Relaxed crystal structures

CeHfCo4B4 (P4/mmm), relaxed in r2SCAN:
{"group": "P4/mmm", "cell": {"a": 3.49, "c": 9.147}, "sites": [["Ce", "1a", 0, 0, 0], ["Hf", "1d", 0.5, 0.5, 0.5], ["Co", "4i", 0, 0.5, 0.2718], ["B", "2g", 0, 0, 0.3911], ["B", "2h", 0.5, 0.5, 0.171]]}

HfNb3B4 (Pmm2), relaxed in r2SCAN:
{"group": "Pmm2", "cell": {"a": 3.329, "b": 3.178, "c": 8.89}, "sites": [["Hf", "1a", 0, 0, 0.146], ["Nb", "1b", 0, 0.5, 0.851], ["Nb", "1c", 0.5, 0, 0.6445], ["Nb", "1d", 0.5, 0.5, 0.3603], ["B", "1a", 0, 0, 0.4443], ["B", "1b", 0, 0.5, 0.5586], ["B", "1c", 0.5, 0, 0.9362], ["B", "1d", 0.5, 0.5, 0.0473]]}
